Relaxed crystal structures

Rb2Tl12Te7 (P-3), relaxed in HSE06:
{"group": "P-3", "cell": {"a": 12.938, "c": 5.584}, "sites": [["Rb", "2d", "1/3", "2/3", 0.3423], ["Tl", "6g", 0.0572, 0.4413, 0.7103], ["Tl", "6g", 0.0774, 0.2451, 0.2893], ["Te", "1a", 0, 0, 0], ["Te", "6g", 0.1375, 0.713, 0.9134]]}

Rb2Tl12Te7 (P-6), relaxed in HSE06:
{"group": "P-6", "cell": {"a": 13.27, "c": 5.392}, "sites": [["Rb", "1c", "1/3", "2/3", 0], ["Rb", "1f", "2/3", "1/3", 0.5], ["Tl", "3j", 0.4278, 0.0448, 0], ["Tl", "3j", 0.1693, 0.2798, 0], ["Tl", "3k", 0.3915, 0.4251, 0.5], ["Tl", "3k", 0.2195, 0.0888, 0.5], ["Te", "1a", 0, 0, 0], ["Te", "3j", 0.4244, 0.2871, 0], ["Te", "3k", 0.127, 0.4148, 0.5]]}

Tb2Te3 (Fddd), relaxed in HSE06:
{"group": "Fddd", "origin": 2, "cell": {"a": 8.783, "b": 12.345, "c": 26.2}, "sites": [["Tb", "16g", 0.125, 0.125, 0.0419], ["Tb", "16g", 0.125, 0.125, 0.3761], ["Te", "16e", 0.3738, 0.125, 0.125], ["Te", "32h", 0.1214, 0.3745, 0.2073]]}
